Relaxed structures from a DFT study of S on As's site at the As core of the 30° Shockley partial in GaAs (F-43m)

They can include metastable forms and reference structures, such as a clean host or a free molecule. Learned potentials proposed many of the starting structures, and made any amorphous part.

The defect in the dipole's cell (As287Ga288S), relaxed in r2SCAN:
576
Lattice="21.4436 -19.6645 0.9696 20.3312 19.6645 -0.8532 0 0 16.0337" pbc="T T T"
As 12.497 9.405 -0.361
Ga 28.729 10.254 -0.288
As 17.189 6.128 -0.186
As 24.154 6.129 -0.153
Ga 19.511 6.94 -0.153
Ga 26.46 6.95 -0.206
As 19.49 9.396 -0.166
As 26.433 9.404 -0.211
Ga 14.829 10.214 -0.234
Ga 21.808 10.213 -0.16
As 14.856 12.676 -0.206
Ga 24.131 13.492 -0.156
Ga 17.245 3.673 -0.119
Ga 24.218 3.675 -0.099
As 21.817 12.67 -0.124
Ga 17.187 13.487 -0.133
As 24.169 15.947 -0.078
Ga 15.079 0.403 0.048
Ga 22.025 0.4 0.044
As 17.253 15.943 -0.045
Ga 19.584 16.776 -0.018
As 12.787 -0.439 0.109
Ga 26.862 -2.859 0.236
Ga 12.94 -2.882 0.267
As 29.297 -6.939 0.402
As 10.652 -3.692 0.434
As 31.643 -3.587 0.395
Ga 10.688 -6.141 0.454
Ga 31.625 -6.07 0.495
As 8.39 -6.972 0.592
Ga 6.148 -2.888 0.704
Ga 33.999 -2.809 0.861
As 6.327 -0.428 0.861
Ga 4.042 0.419 0.95
As 41.212 -0.425 1.115
Ga 38.928 0.413 1.172
As 4.246 2.875 1.204
As 34.163 -0.367 1.286
Ga 6.607 3.667 1.271
As 6.65 6.13 1.377
Ga 34.49 3.749 1.507
As 34.529 6.191 1.537
Ga 8.991 6.924 1.553
Ga 11.33 10.252 1.617
As 11.377 2.78 1.69
As 32.191 2.996 1.676
As 13.674 6.107 1.721
Ga 29.91 7.009 1.67
As 29.891 9.45 1.69
Ga 13.712 3.641 1.797
Ga 27.681 3.684 1.849
As 27.624 6.142 1.789
Ga 16.004 6.931 1.803
As 15.996 9.393 1.783
As 22.966 9.396 1.841
Ga 18.322 10.209 1.835
Ga 25.276 10.216 1.803
As 25.273 12.669 1.837
As 18.426 2.856 1.906
As 25.383 2.858 1.909
Ga 20.74 3.67 1.917
As 20.679 6.125 1.859
Ga 22.992 6.941 1.851
As 18.343 12.669 1.872
Ga 20.665 13.489 1.889
As 23.219 -0.42 2.045
As 30.043 -0.409 1.952
Ga 18.544 0.405 2.05
Ga 25.52 0.404 2.008
As 20.723 15.947 1.975
Ga 23.045 16.781 1.952
As 16.237 -0.414 2.08
Ga 11.632 0.362 2.117
As 18.733 -16.788 2.212
Ga 21.047 -15.958 2.179
As 21.044 -3.685 2.186
Ga 16.388 -2.865 2.202
Ga 23.357 -2.872 2.19
As 21.112 -13.503 2.255
Ga 16.501 -12.667 2.312
Ga 23.433 -12.685 2.266
As 16.506 -10.217 2.332
As 23.455 -10.228 2.292
Ga 18.815 -9.405 2.29
Ga 25.782 -9.42 2.336
As 18.792 -6.952 2.269
As 25.772 -6.961 2.306
Ga 14.146 -6.141 2.338
Ga 21.104 -6.139 2.255
As 14.091 -3.689 2.279
As 28.054 -3.681 2.283
Ga 30.373 -2.822 2.32
Ga 11.866 -9.397 2.446
Ga 28.097 -6.138 2.378
S 9.523 -0.609 2.357
Ga 32.168 0.656 2.379
As 30.453 -10.262 2.484
As 11.838 -6.944 2.454
As 32.794 -6.935 2.535
Ga 9.538 -2.931 2.495
Ga 7.247 -6.176 2.622
As 7.246 -3.727 2.693
Ga 35.135 -6.151 2.756
As 35.191 -3.692 2.845
Ga 37.546 -2.892 2.937
Ga 7.48 0.394 2.903
As 2.884 -0.418 2.951
Ga 0.586 0.418 3.024
As 37.786 -0.437 3.155
Ga 35.504 0.366 3.254
As 7.797 2.821 3.289
As 35.619 2.854 3.461
Ga 10.165 3.588 3.628
As 10.161 6.073 3.599
Ga 33.377 7.007 3.552
As 12.495 9.402 3.649
Ga 31.085 3.853 3.689
As 31.051 6.268 3.678
Ga 12.49 6.926 3.7
Ga 28.737 10.231 3.719
As 14.92 2.845 3.842
As 28.843 2.864 3.841
As 17.186 6.122 3.823
Ga 26.464 6.952 3.799
As 19.488 9.393 3.842
As 26.433 9.404 3.797
Ga 14.825 10.217 3.774
Ga 21.806 10.21 3.849
As 14.848 12.682 3.804
As 21.915 2.853 3.93
Ga 17.244 3.667 3.89
Ga 24.218 3.672 3.907
As 24.159 6.127 3.852
Ga 19.508 6.937 3.855
As 21.816 12.667 3.884
Ga 17.18 13.488 3.878
Ga 24.131 13.488 3.859
As 24.171 15.945 3.939
As 19.751 -0.417 4.046
Ga 22.05 0.401 4.033
Ga 28.915 0.382 3.977
As 17.239 15.946 3.973
Ga 19.57 16.777 3.991
As 26.63 -0.422 4.053
Ga 15.053 0.398 4.077
As 22.196 -16.784 4.174
Ga 17.58 -15.963 4.231
Ga 24.529 -15.961 4.183
As 17.57 -3.687 4.201
As 24.535 -3.694 4.217
Ga 19.872 -2.869 4.175
As 12.738 -0.44 4.189
As 17.644 -13.505 4.299
As 24.593 -13.503 4.271
Ga 19.955 -12.684 4.266
Ga 26.928 -12.694 4.337
As 19.971 -10.228 4.291
Ga 15.348 -9.405 4.344
Ga 22.288 -9.413 4.291
As 15.323 -6.958 4.325
As 22.271 -6.957 4.268
Ga 17.628 -6.139 4.27
Ga 24.592 -6.148 4.295
Ga 12.941 -2.887 4.296
Ga 26.852 -2.867 4.252
As 13.042 -10.219 4.419
As 26.956 -10.23 4.355
As 29.3 -6.936 4.409
As 31.659 -3.585 4.399
Ga 29.289 -9.411 4.461
Ga 10.682 -6.148 4.488
Ga 31.63 -6.069 4.501
As 10.648 -3.686 4.524
As 8.389 -6.989 4.608
Ga 6.154 -2.9 4.749
Ga 34.037 -2.847 4.854
As 6.355 -0.441 4.914
Ga 32.25 0.652 4.863
Ga 4.056 0.418 4.968
As 41.174 -0.422 5.122
Ga 38.88 0.415 5.201
As 4.245 2.874 5.216
As 34.372 -0.432 5.28
Ga 6.6 3.668 5.287
As 6.649 6.132 5.378
Ga 34.51 3.755 5.479
As 34.536 6.195 5.534
As 32.227 2.977 5.639
Ga 8.988 6.926 5.566
Ga 11.328 10.252 5.625
As 11.383 2.777 5.719
As 13.675 6.108 5.734
Ga 29.904 7.009 5.71
As 29.891 9.445 5.714
Ga 13.719 3.642 5.814
Ga 27.671 3.685 5.827
As 27.618 6.141 5.798
Ga 16.006 6.932 5.812
As 15.996 9.393 5.789
As 22.96 9.389 5.849
Ga 18.323 10.206 5.843
Ga 25.27 10.201 5.814
As 30.24 -0.351 5.949
As 18.436 2.856 5.911
As 25.376 2.856 5.917
Ga 20.747 3.67 5.924
As 20.681 6.123 5.865
Ga 22.993 6.936 5.856
As 18.342 12.664 5.878
As 25.26 12.65 5.852
Ga 20.662 13.486 5.896
As 16.305 -0.424 6.049
Ga 18.593 0.405 6.033
Ga 25.484 0.402 6.041
As 20.714 15.943 5.979
Ga 23.03 16.781 5.962
As 23.195 -0.424 6.063
As 18.721 -16.786 6.223
Ga 21.04 -15.958 6.188
As 21.042 -3.687 6.194
Ga 16.414 -2.876 6.202
Ga 23.353 -2.875 6.199
As 21.107 -13.501 6.264
Ga 16.506 -12.665 6.315
Ga 23.43 -12.682 6.274
As 16.507 -10.217 6.339
As 23.455 -10.224 6.3
Ga 18.815 -9.405 6.297
Ga 25.783 -9.413 6.347
As 18.791 -6.953 6.277
As 25.779 -6.952 6.316
Ga 14.167 -6.164 6.339
Ga 21.103 -6.14 6.264
As 14.126 -3.714 6.276
As 28.076 -3.66 6.288
Ga 30.401 -2.785 6.319
Ga 11.613 0.366 6.257
Ga 11.882 -9.447 6.439
As 11.873 -7.012 6.433
Ga 28.107 -6.123 6.385
As 30.451 -10.261 6.493
As 32.79 -6.935 6.546
Ga 7.233 -6.209 6.639
Ga 9.528 -3.003 6.632
As 7.228 -3.772 6.73
Ga 35.129 -6.15 6.775
As 35.174 -3.689 6.878
As 2.854 -0.417 6.941
Ga 37.524 -2.878 6.953
Ga 0.572 0.421 7.007
Ga 7.352 0.423 7.012
As 37.703 -0.416 7.196
As 9.523 -0.621 7.285
Ga 35.407 0.447 7.335
As 7.76 2.846 7.314
As 35.597 2.907 7.481
Ga 10.153 3.593 7.644
As 10.156 6.076 7.609
Ga 33.378 6.982 7.562
Ga 31.085 3.729 7.677
As 31.071 6.179 7.678
Ga 12.488 6.929 7.709
As 12.494 9.404 7.656
Ga 28.727 10.229 7.732
As 14.949 2.848 7.848
As 28.813 2.884 7.84
As 17.195 6.131 7.831
Ga 26.459 6.94 7.811
As 26.429 9.39 7.807
Ga 14.827 10.212 7.782
As 14.853 12.674 7.81
Ga 28.996 0.44 7.913
As 21.916 2.852 7.941
Ga 17.261 3.678 7.895
Ga 24.219 3.672 7.917
As 24.153 6.124 7.863
Ga 19.515 6.941 7.863
As 19.489 9.395 7.851
Ga 21.805 10.209 7.858
As 21.807 12.664 7.895
Ga 17.183 13.485 7.882
Ga 24.118 13.482 7.87
As 24.142 15.935 7.949
As 26.695 -0.41 8.032
As 17.243 15.943 7.97
Ga 19.571 16.776 7.996
As 12.966 -0.463 8.139
As 19.744 -0.417 8.064
Ga 15.211 0.407 8.057
Ga 22.038 0.399 8.053
As 22.192 -16.783 8.181
Ga 17.578 -15.956 8.245
Ga 24.524 -15.956 8.196
As 17.575 -3.691 8.214
As 24.54 -3.685 8.224
Ga 19.875 -2.869 8.186
As 17.639 -13.498 8.311
As 24.59 -13.501 8.277
Ga 19.952 -12.681 8.275
Ga 26.929 -12.704 8.349
As 19.97 -10.224 8.3
Ga 22.288 -9.409 8.3
As 15.325 -6.969 8.339
As 22.273 -6.953 8.277
Ga 17.628 -6.144 8.281
Ga 24.594 -6.142 8.303
Ga 12.989 -2.924 8.293
Ga 26.86 -2.859 8.253
As 13.04 -10.241 8.434
As 26.955 -10.237 8.364
Ga 15.345 -9.418 8.354
As 29.296 -6.937 8.419
As 31.643 -3.585 8.411
Ga 29.287 -9.412 8.47
Ga 10.735 -6.305 8.478
Ga 31.624 -6.068 8.512
As 10.759 -3.9 8.492
As 8.395 -7.004 8.618
Ga 6.11 -2.892 8.756
Ga 33.999 -2.807 8.877
As 6.154 -0.427 8.944
Ga 3.913 0.437 9.003
As 41.193 -0.423 9.115
Ga 38.913 0.415 9.179
As 4.224 2.882 9.234
As 34.166 -0.365 9.301
Ga 6.594 3.667 9.319
As 6.643 6.131 9.401
Ga 34.49 3.751 9.526
As 34.527 6.193 9.56
Ga 8.986 6.925 9.579
Ga 11.328 10.253 9.634
As 11.431 2.798 9.705
As 32.191 2.996 9.694
As 13.69 6.127 9.737
Ga 29.909 6.996 9.689
As 29.895 9.432 9.71
As 9.588 -0.634 9.841
Ga 13.745 3.667 9.814
As 27.622 6.134 9.807
Ga 16.016 6.944 9.82
As 16 9.401 9.799
Ga 25.274 10.208 9.82
As 18.44 2.858 9.922
As 25.381 2.856 9.927
Ga 20.748 3.673 9.933
Ga 27.678 3.679 9.868
As 20.683 6.126 9.875
Ga 22.994 6.939 9.867
As 22.964 9.392 9.857
Ga 18.324 10.212 9.853
As 18.337 12.669 9.889
As 25.269 12.658 9.853
Ga 20.656 13.487 9.908
As 30.043 -0.408 9.971
Ga 25.516 0.402 10.027
As 20.7 15.943 9.992
Ga 23.012 16.778 9.974
As 16.325 -0.421 10.091
As 23.215 -0.42 10.066
Ga 11.784 0.379 10.091
Ga 18.605 0.408 10.065
As 18.725 -16.786 10.228
Ga 21.038 -15.954 10.196
As 21.044 -3.684 10.206
Ga 16.423 -2.874 10.216
Ga 23.356 -2.872 10.208
As 21.107 -13.499 10.271
Ga 16.5 -12.668 10.331
Ga 23.429 -12.682 10.283
As 23.452 -10.226 10.308
Ga 18.813 -9.405 10.309
As 18.791 -6.952 10.29
As 25.77 -6.96 10.325
Ga 21.103 -6.138 10.274
As 14.139 -3.717 10.298
As 28.052 -3.679 10.301
Ga 30.373 -2.822 10.338
As 16.504 -10.218 10.354
Ga 25.779 -9.419 10.355
Ga 14.17 -6.167 10.352
Ga 28.095 -6.137 10.396
Ga 9.582 -3.027 10.448
Ga 32.17 0.655 10.397
As 30.451 -10.26 10.502
Ga 11.89 -9.467 10.467
As 11.888 -7.04 10.476
As 32.793 -6.934 10.552
Ga 7.242 -6.185 10.64
As 7.257 -3.745 10.707
Ga 35.134 -6.151 10.773
As 35.189 -3.691 10.861
Ga 7.498 0.362 10.896
Ga 37.543 -2.89 10.955
As 2.783 -0.422 10.981
Ga 0.515 0.424 11.046
As 37.788 -0.436 11.173
Ga 35.505 0.367 11.273
As 7.812 2.801 11.307
As 35.616 2.856 11.482
Ga 10.186 3.578 11.643
As 10.167 6.068 11.609
Ga 33.379 7.002 11.586
Ga 31.085 3.851 11.709
As 31.051 6.266 11.699
Ga 12.493 6.932 11.714
As 12.496 9.407 11.664
Ga 28.737 10.229 11.733
As 17.195 6.131 11.839
Ga 26.464 6.95 11.817
As 26.433 9.4 11.813
Ga 14.827 10.221 11.792
As 14.847 12.685 11.822
As 14.943 2.854 11.856
As 28.842 2.863 11.86
Ga 17.256 3.677 11.904
Ga 24.217 3.671 11.926
As 24.158 6.126 11.87
Ga 19.514 6.941 11.872
As 19.491 9.397 11.859
Ga 21.807 10.212 11.865
As 21.814 12.667 11.899
Ga 17.179 13.489 11.897
Ga 24.126 13.49 11.87
As 24.167 15.943 11.942
Ga 28.914 0.382 11.996
As 21.915 2.854 11.95
As 17.235 15.947 11.993
Ga 19.564 16.778 12.014
As 12.864 -0.435 12.143
As 19.753 -0.414 12.088
As 26.628 -0.421 12.074
Ga 15.134 0.405 12.059
Ga 22.051 0.401 12.063
As 22.179 -16.781 12.193
Ga 24.513 -15.951 12.209
As 17.574 -3.685 12.233
As 24.532 -3.692 12.236
Ga 19.876 -2.867 12.2
Ga 17.578 -15.962 12.251
As 17.642 -13.504 12.32
As 24.586 -13.496 12.29
Ga 19.953 -12.683 12.285
As 19.969 -10.226 12.311
Ga 22.286 -9.411 12.31
As 22.269 -6.956 12.288
Ga 17.629 -6.138 12.295
Ga 24.59 -6.147 12.314
Ga 12.957 -2.891 12.279
Ga 26.85 -2.867 12.27
Ga 26.925 -12.697 12.363
As 26.955 -10.231 12.374
Ga 15.348 -9.406 12.37
As 15.325 -6.958 12.358
As 29.3 -6.936 12.426
As 31.659 -3.584 12.417
As 13.045 -10.226 12.467
Ga 29.288 -9.411 12.48
Ga 10.715 -6.203 12.466
Ga 31.63 -6.069 12.518
As 10.697 -3.774 12.469
As 8.401 -6.994 12.616
Ga 6.14 -2.871 12.743
Ga 34.038 -2.847 12.872
As 6.258 -0.414 12.891
Ga 32.253 0.651 12.882
Ga 3.991 0.42 12.96
As 41.159 -0.422 13.163
Ga 38.869 0.413 13.232
As 4.239 2.872 13.226
As 34.375 -0.433 13.3
Ga 6.612 3.642 13.301
As 6.652 6.115 13.395
Ga 34.51 3.755 13.504
As 34.537 6.196 13.566
Ga 8.991 6.919 13.577
Ga 11.328 10.251 13.642
As 9.439 -0.569 13.712
As 11.421 2.793 13.716
As 32.228 2.976 13.658
As 13.688 6.125 13.744
Ga 29.905 7.016 13.729
As 29.89 9.453 13.733
Ga 13.728 3.664 13.821
Ga 27.672 3.688 13.846
As 27.619 6.145 13.816
Ga 16.013 6.943 13.826
As 16.002 9.401 13.805
Ga 25.274 10.211 13.827
As 18.432 2.858 13.932
As 25.376 2.858 13.936
Ga 20.744 3.671 13.944
As 20.681 6.125 13.884
Ga 22.993 6.939 13.874
As 22.964 9.393 13.865
Ga 18.327 10.212 13.86
As 18.346 12.668 13.895
As 25.27 12.661 13.858
Ga 20.666 13.489 13.913
As 30.241 -0.352 13.966
As 20.722 15.946 13.995
Ga 23.041 16.781 13.97
As 16.272 -0.414 14.097
As 23.192 -0.422 14.091
Ga 11.603 0.348 14.103
Ga 18.57 0.407 14.073
Ga 25.482 0.403 14.064
As 18.717 -16.787 14.243
Ga 21.035 -15.957 14.21
As 21.04 -3.685 14.219
Ga 16.399 -2.866 14.225
Ga 23.351 -2.873 14.221
As 21.106 -13.5 14.283
Ga 16.506 -12.663 14.338
Ga 23.429 -12.68 14.295
As 23.455 -10.223 14.318
Ga 18.814 -9.403 14.32
As 18.789 -6.95 14.303
As 25.779 -6.951 14.333
Ga 21.101 -6.139 14.286
As 14.106 -3.693 14.298
As 28.076 -3.66 14.306
Ga 30.402 -2.785 14.337
As 16.506 -10.214 14.365
Ga 25.783 -9.412 14.365
Ga 14.154 -6.143 14.361
Ga 28.107 -6.124 14.402
As 30.452 -10.266 14.508
Ga 11.873 -9.414 14.479
As 11.854 -6.97 14.479
Ga 9.527 -2.853 14.455
As 32.79 -6.935 14.563
Ga 7.241 -6.178 14.636
As 7.258 -3.743 14.703
Ga 35.129 -6.15 14.793
As 35.175 -3.689 14.898
Ga 7.577 0.369 14.92
Ga 37.525 -2.879 14.976
As 2.867 -0.418 14.97
Ga 0.584 0.42 15.043
As 37.704 -0.418 15.227
As 7.79 2.818 15.323
Ga 35.408 0.444 15.359
As 35.6 2.902 15.501
Ga 10.153 3.589 15.626
As 10.165 6.075 15.62
Ga 33.373 7 15.587
Ga 31.086 3.733 15.694
As 31.071 6.186 15.696
Ga 12.491 6.929 15.721
Ga 28.999 0.442 15.93
As 14.927 2.851 15.863
As 28.814 2.887 15.857
As 26.699 -0.409 16.049
As 21.913 2.854 15.96
As 19.724 -0.415 16.097
As 22.197 -16.783 16.197
Ga 24.531 -15.958 16.205
As 17.557 -3.682 16.239
As 24.543 -3.686 16.241
Ga 19.862 -2.867 16.209
Ga 17.58 -15.958 16.266
As 17.642 -13.5 16.33
As 24.594 -13.502 16.295
Ga 19.954 -12.682 16.295
As 19.973 -10.225 16.319
Ga 22.29 -9.41 16.318
As 22.275 -6.954 16.295
Ga 17.619 -6.136 16.303
Ga 24.596 -6.142 16.32
Ga 26.933 -12.706 16.359
As 26.957 -10.239 16.379
Ga 15.339 -9.403 16.376
As 15.311 -6.952 16.363
As 13.031 -10.216 16.466
Ga 29.289 -9.415 16.485
